Relaxed surfaces of NdScB2O6 (R-3)

Miller indices refer to the conventional cell with roughly a = 4.9 Å, c = 16.3 Å. A slab's termination, or an adsorbate's site, needn't be the most stable one. Unless it was free, the lattice is the bulk crystal's, which may come from another functional.

A (10-14) slab (8 B, 4 Nd, 24 O and 4 Sc atoms), relaxed in r2SCAN:
40
Lattice="4.9444 0 0 0 7.8911 0 0 0 26.2641" pbc="T T F"
O 1.134 2.262 8.086
O 4.399 5.722 8.128
O 3.713 2.574 8.597
O 1.445 6.971 8.578
Nd 2.38 4.645 8.658
B 0.049 6.807 8.678
B 0.108 2.773 8.833
Sc 2.471 0.888 8.851
O 4.265 7.761 9.415
O 0.49 3.641 9.846
O 1.931 1.11 10.781
O 3.011 4.951 10.873
O 0.952 5.915 11.644
B 2.274 2.125 11.654
Sc 4.793 4.113 11.705
B 2.326 5.847 11.67
Nd 4.783 0.21 11.776
O 3.594 2.343 11.94
O 1.329 2.768 12.4
O 3.06 6.663 12.495
O 4.356 4.326 13.769
O 1.144 0.33 13.864
O 3.822 0.755 14.324
Nd 2.634 2.888 14.488
B 0.198 0.973 14.61
B 0.147 5.142 14.594
O 1.52 5.074 14.62
Sc 2.624 6.876 14.559
O 4.406 6.038 15.391
O 0.541 1.988 15.483
O 1.982 7.348 16.419
O 3.152 3.228 16.85
B 2.365 0.325 17.431
Sc 0.002 2.21 17.413
B 2.423 4.183 17.586
Nd 0.093 6.344 17.606
O 3.703 0.524 17.667
O 1.027 4.018 17.686
O 3.017 5.267 18.136
O 1.338 0.836 18.178

A (01-12) slab (6 B, 3 Nd, 18 O and 3 Sc atoms), relaxed in r2SCAN:
30
Lattice="4.9444 0 0 0 6.15 0 0 0 26.7816" pbc="T T F"
O 1.223 5.347 8.114
B 4.858 5.27 8.404
O 4.015 0.231 8.53
O 4.235 4.081 8.786
Sc 2.571 5.177 9.516
Nd 4.818 2.038 9.749
O 1.945 3.191 10.267
O 1.109 0.129 10.691
O 3.747 5.993 11.291
B 2.438 2.803 11.498
B 0.14 5.757 11.511
O 3.803 2.837 11.681
O 1.629 2.304 12.482
O 0.559 5.1 12.647
Nd 2.472 0.187 13.391
Sc 0 3.262 13.391
O 4.385 1.425 14.134
O 3.315 4.221 14.299
O 1.142 3.687 15.1
B 4.804 0.768 15.27
B 2.507 3.722 15.284
O 1.197 0.532 15.491
O 3.835 0.245 16.091
O 2.999 3.334 16.515
Nd 0.126 4.487 17.032
Sc 2.374 1.348 17.266
O 0.71 2.444 17.996
O 0.929 0.144 18.252
B 0.087 1.255 18.378
O 3.721 1.178 18.667

A (0001) slab (12 B, 6 Nd, 36 O and 6 Sc atoms), relaxed in r2SCAN with the first 22 atoms held:
60
Lattice="4.9444 0 0 0 8.5639 0 0 0 31.8622" pbc="T T F"
Nd 0 2.855 13.207
Nd 2.472 7.137 13.207
O 1.657 0.319 14.663
O 3.84 1.275 14.663
B 2.472 1.427 14.695
O 1.92 2.688 14.663
O 4.129 4.601 14.663
O 1.368 5.557 14.663
B 0 5.709 14.695
O 4.392 6.97 14.663
Sc 0 0 15.931
Sc 2.472 4.282 15.931
O 0.552 1.594 17.199
B 0 2.855 17.167
O 3.577 3.007 17.199
O 0.815 3.963 17.199
O 3.024 5.876 17.199
B 2.472 7.137 17.167
O 1.105 7.289 17.199
O 3.288 8.245 17.199
Nd 2.472 1.427 18.655
Nd 0 5.709 18.655
O 2.592 7.901 7.547
Nd 0.119 8.32 8.081
B 2.59 7.032 8.615
O 1.252 1.693 8.989
O 1.388 6.629 9.13
O 3.937 1.564 9.178
O 3.794 6.723 9.195
B 0.09 2.42 9.265
O 0.04 3.724 9.572
Sc 0.08 5.568 10.426
Sc 2.499 1.531 10.59
O 3.537 0.139 11.716
O 0.764 1.122 11.743
O 0.542 7.319 11.733
B 4.916 8.549 11.712
O 2.971 3.038 11.803
B 2.512 4.35 11.811
O 3.402 5.378 11.767
O 1.18 4.583 11.957
O 3.764 3.981 19.905
B 0.029 0.014 20.15
O 4.402 1.245 20.129
O 1.542 3.186 20.095
B 2.432 4.214 20.051
O 1.974 5.526 20.059
O 4.181 7.442 20.119
O 1.408 8.425 20.146
Sc 2.446 7.033 21.273
Sc 4.864 2.996 21.436
O 4.904 4.84 22.29
B 4.855 6.143 22.597
O 1.151 1.841 22.668
O 3.557 1.935 22.732
O 1.007 7 22.684
O 3.692 6.871 22.873
B 2.355 1.532 23.247
Nd 4.825 0.244 23.781
O 2.352 0.663 24.315

A (01-12) slab (10 B, 5 Nd, 30 O and 5 Sc atoms), relaxed in r2SCAN with the first 18 atoms held:
50
Lattice="4.9444 0 0 0 6.15 0 0 0 34.367" pbc="T T F"
O 4.392 1.4 14.214
O 3.288 4.237 14.262
O 1.105 3.793 15.109
B 2.472 3.695 15.229
B 0 0.842 15.345
O 1.368 0.744 15.465
O 4.129 0.3 16.313
O 3.024 3.138 16.36
Sc 2.472 1.275 17.184
Nd 0 4.35 17.184
O 1.92 5.562 18.007
O 0.815 2.25 18.054
O 3.577 1.806 18.902
B 0 1.707 19.022
B 2.472 5.005 19.138
O 3.84 4.906 19.258
O 1.657 4.463 20.105
O 0.552 1.15 20.153
O 1.278 5.339 8.105
B 4.917 5.267 8.409
O 4.078 0.23 8.532
O 4.297 4.078 8.808
Sc 2.626 5.17 9.498
Nd 4.847 2.032 9.799
O 1.983 3.196 10.258
O 1.185 0.116 10.708
O 3.811 5.999 11.257
B 2.43 2.802 11.504
B 0.194 5.738 11.504
O 3.786 2.795 11.731
O 1.58 2.308 12.456
O 0.58 5.082 12.644
Nd 2.511 0.203 13.305
Sc 4.937 3.265 13.445
Sc 0.007 5.435 20.922
Nd 2.434 2.347 21.062
O 4.364 3.618 21.723
O 3.365 0.242 21.911
O 1.158 5.905 22.636
B 4.75 2.961 22.863
B 2.514 5.897 22.863
O 1.133 2.701 23.11
O 3.759 2.434 23.659
O 2.961 5.504 24.109
Nd 0.097 0.518 24.568
Sc 2.318 3.53 24.869
O 0.647 4.622 25.559
O 0.866 2.32 25.835
B 0.028 3.433 25.958
O 3.666 3.361 26.263
